Relaxed surfaces of ZrO2 (Pca21)

Miller indices refer to the conventional cell with roughly a = 5.3 Å, b = 5.1 Å, c = 5.1 Å. A slab's termination, or an adsorbate's site, needn't be the most stable one. Unless it was free, the lattice is the bulk crystal's, which may come from another functional.

A (111) slab (64 O and 32 Zr atoms), relaxed in r2SCAN with the first 40 atoms held:
96
Lattice="7.3268 0 0 0.3025 12.5522 0 0 0 26.8933" pbc="T T F"
O 4.969 0.54 11.329
O 2.959 2.964 11.271
O 1.457 6.816 11.329
O 6.774 9.24 11.271
O 6.777 3.921 11.668
O 3.265 10.197 11.668
Zr 4.936 2.669 12.098
Zr 1.424 8.945 12.098
Zr 1.157 2.739 12.196
Zr 4.972 9.015 12.196
Zr 7.077 5.938 12.28
Zr 3.565 12.214 12.28
O 1.46 0.61 12.363
Zr 3.298 6.008 12.378
O 5.275 6.886 12.363
Zr 7.113 12.284 12.378
O 1.613 4.833 12.938
O 5.428 11.109 12.938
O 6.621 1.763 13.032
O 3.109 8.039 13.032
O 4.391 4.321 13.161
O 0.879 10.597 13.161
O 3.843 1.388 13.447
O 0.331 7.664 13.447
O 6.774 5.099 14.244
O 3.262 11.375 14.244
O 1.457 2.675 14.303
O 5.271 8.951 14.303
O 3.265 6.056 14.641
O 7.08 12.332 14.641
Zr 1.424 4.804 15.071
Zr 5.239 11.08 15.071
Zr 4.972 4.874 15.169
Zr 1.46 11.15 15.169
Zr 7.077 1.796 15.253
O 5.275 2.745 15.336
Zr 3.565 8.072 15.253
O 1.763 9.021 15.336
Zr 3.298 1.866 15.351
Zr 7.113 8.143 15.351
O 0.269 2.514 7.963
O 6.323 0.254 8.358
O 5.002 4.675 8.383
O 3 7.012 8.381
O 1.543 10.956 8.369
O 3.074 1.799 8.52
O 6.865 8.076 8.564
Zr 0.861 0.772 8.881
O 5.087 10.823 9.024
O 1.498 4.722 9.148
Zr 4.868 6.758 9.187
Zr 4.606 0.604 9.286
Zr 6.879 3.748 9.297
Zr 3.363 3.754 9.265
Zr 1.17 6.92 9.268
Zr 7.126 10.132 9.275
Zr 3.175 10.27 9.51
O 5.146 2.63 9.958
O 1.598 8.966 9.995
O 6.688 5.931 10.054
O 3.115 12.251 10.1
O 4.362 8.434 10.235
O 0.467 2.02 10.378
O 3.862 5.479 10.529
O 0.285 11.689 10.539
O 1.669 0.634 15.888
O 5.386 6.978 15.942
O 3.127 3.895 16.018
O 0.991 6.475 16.13
O 6.829 10.12 16.084
O 4.502 0.21 16.166
O 0.336 3.549 16.408
O 4.027 9.966 16.387
O 6.849 1.066 17.195
O 5.319 4.776 17.223
O 3.24 7.555 17.33
O 1.481 11.102 17.398
O 3.207 1.883 17.636
O 7.112 8.029 17.555
Zr 1.553 0.675 18.001
Zr 5.043 0.708 18.121
Zr 1.409 6.839 18.123
Zr 5.248 6.89 18.139
Zr 3.724 3.975 18.189
Zr 7.235 9.991 18.207
Zr 7.184 3.789 18.332
O 1.804 4.798 18.288
Zr 3.381 9.946 18.279
O 3.525 11.981 18.726
O 5.085 8.975 18.826
O 5.318 2.702 18.884
O 6.966 5.862 18.914
O 6.351 11.647 18.86
O 1.64 9.008 19.011
O 0.918 2.225 19.093
O 4.072 5.709 19.225

A (210) slab (40 O and 20 Zr atoms), relaxed in r2SCAN:
60
Lattice="5.0982 0 0 0 11.4403 0 0 0 25.9522" pbc="T T F"
O 0.096 3.415 7.356
O 0.353 9.259 7.386
Zr 1.135 4.949 8.013
O 5.016 6.543 8.145
Zr 4.309 10.637 8.189
O 0.373 0.807 8.342
O 2.411 6.688 8.345
O 2.95 0.89 8.49
Zr 4.132 2.519 8.81
O 2.872 4.189 8.766
Zr 1.16 8.198 8.888
O 2.867 9.511 9.088
O 0.307 4.627 9.829
Zr 3.731 6.067 9.762
O 0.277 10.119 9.897
Zr 1.516 0.55 10.047
O 0.161 2.139 10.495
O 5.032 7.564 10.544
O 2.681 2.235 10.767
O 2.48 7.634 10.802
Zr 3.757 9.257 11.121
O 3.136 11.196 11.17
Zr 1.345 3.742 11.445
O 3.025 4.972 11.42
O 0.628 0.316 12.125
Zr 3.939 1.445 12.253
O 0.499 5.475 12.449
Zr 1.264 7.351 12.498
O 0.023 9.04 12.72
O 0.028 3.049 12.975
O 2.577 9.166 12.977
O 2.572 3.175 13.232
Zr 3.813 4.864 13.454
O 3.048 6.74 13.503
Zr 1.389 10.77 13.699
O 3.177 0.459 13.827
O 0.475 7.243 14.532
Zr 3.894 8.473 14.507
O 0.587 1.019 14.782
Zr 1.208 2.958 14.831
O 5.029 4.581 15.15
O 0.132 9.98 15.185
O 2.483 4.652 15.408
O 2.711 10.076 15.458
Zr 4.065 0.225 15.906
O 2.826 2.097 16.056
O 2.856 7.588 16.123
Zr 1.182 6.148 16.19
O 0.318 2.704 16.864
Zr 3.71 4.017 17.065
Zr 1.582 9.696 17.142
O 0.323 8.026 17.186
O 0.401 11.326 17.463
O 4.96 5.527 17.608
O 2.922 11.408 17.611
Zr 1.76 1.578 17.763
O 2.467 5.672 17.807
Zr 3.684 7.266 17.939
O 2.902 2.956 18.566
O 2.646 8.801 18.596

A (110) slab (24 O and 12 Zr atoms), relaxed in r2SCAN:
36
Lattice="5.0982 0 0 0 7.3268 0 0 0 24.5673" pbc="T T F"
O 0.08 1.17 7.551
O 2.937 4.085 7.57
O 2.533 1.286 7.744
Zr 1.365 2.959 8.021
Zr 1.269 6.905 7.993
O 0.435 4.984 8.075
O 3.094 6.503 8.868
Zr 3.846 1.158 9.301
Zr 3.815 4.648 9.306
O 0.011 2.861 9.64
O 2.542 2.926 9.77
O 0.534 7.289 9.767
O 0.02 5.005 11.149
O 3.111 0.571 11.181
O 2.56 5.12 11.262
Zr 1.265 3.288 11.48
Zr 1.305 6.786 11.647
O 0.562 1.446 12.033
O 3.111 2.974 12.534
Zr 3.854 4.961 12.921
Zr 3.814 1.132 13.087
O 0.011 6.627 13.306
O 0.562 3.849 13.386
O 2.569 6.742 13.418
O 5.091 1.494 14.797
O 3.083 4.457 14.8
O 2.56 1.559 14.927
Zr 1.297 3.261 15.266
Zr 1.266 7.099 15.261
O 0.545 5.244 15.699
Zr 3.915 1.461 16.546
O 2.984 6.762 16.492
Zr 3.818 4.841 16.574
O 5.082 3.134 16.824
O 0.388 0.335 16.997
O 2.629 3.249 17.017
